Relaxed point defects in LiNa3Mo6Se8 (R-3)

Each is one defect in a periodic cell, named by the atoms that it adds and removes. Nearby atoms may have rearranged, and its site needn't be the most stable one. Unless it was free, the lattice is the bulk crystal's, which may come from another functional.

One Se vacancy (Li4Mo24Na12Se31), relaxed in r2SCAN:
71
Lattice="0 0 -11.2765 -10.7142 6.1858 -15.0354 0 12.3717 15.0354" pbc="T T T"
Se -10.636 6.158 -23.887
Mo -9.043 6.039 -21.762
Mo -9.719 7.423 -19.602
Se -7.59 5.943 -19.542
Se -10.687 6.218 -17.49
Na -10.646 9.469 -16.988
Se -10.595 12.342 -16.357
Se -6.846 6.695 -15.908
Mo -5.851 4.357 -14.239
Se -9.247 9.665 -14.249
Mo -9.036 12.227 -14.203
Mo -3.703 2.8 -14.139
Na -8.206 7.308 -13.498
Mo -4.356 4.309 -12.057
Se -6.514 5.762 -12.092
Mo -9.938 10.982 -12.054
Mo -9.725 13.629 -12.069
Se -2.227 2.787 -11.929
Se -7.58 12.103 -11.931
Li -6.606 9.664 -11.409
Se -8.87 8.651 -10.532
Se -10.695 12.427 -9.956
Se -5.355 3.204 -9.881
Na -5.268 6.364 -9.513
Na -10.665 15.661 -9.545
Na -8.532 10.953 -9.054
Se -5.25 9.29 -8.885
Se -1.525 3.666 -8.297
Se -6.876 12.912 -8.227
Se -3.886 6.576 -6.807
Mo -6.068 7.985 -6.76
Se -8.201 9.409 -6.759
Se -9.257 15.855 -6.777
Mo -0.531 1.348 -6.735
Mo -3.684 9.141 -6.743
Mo -5.884 10.628 -6.736
Na -2.864 4.303 -5.823
Na -8.134 13.662 -5.78
Mo -4.559 7.853 -4.593
Mo -6.754 9.337 -4.6
Mo -4.368 10.49 -4.575
Mo -9.913 17.14 -4.567
Se -1.206 2.631 -4.508
Se -2.227 9.006 -4.491
Se -6.533 11.924 -4.525
Li -1.173 6.617 -3.814
Li -6.491 16.002 -3.715
Se -3.484 5.5 -3.035
Se -8.829 14.848 -3.002
Se -5.314 9.27 -2.466
Na -5.305 12.501 -1.987
Na -3.158 7.812 -1.557
Na -8.648 17.098 -1.424
Se -5.224 15.294 -1.273
Se -1.523 9.845 -0.785
Mo -0.71 4.896 0.814
Se -2.82 6.333 0.755
Mo -0.511 7.543 0.784
Se -8.192 15.572 0.8
Mo -6.024 14.096 0.908
Na -3.043 11.006 1.602
Mo -1.41 6.306 2.938
Se -1.213 8.928 2.903
Mo -4.59 14.059 3.015
Mo -6.76 15.551 2.981
Li -1.14 12.87 3.796
Se -3.492 11.769 4.474
Na -3.242 14.052 6.035
Mo -0.721 11.057 8.306
Se -2.842 12.496 8.308
Mo -1.35 12.44 10.424
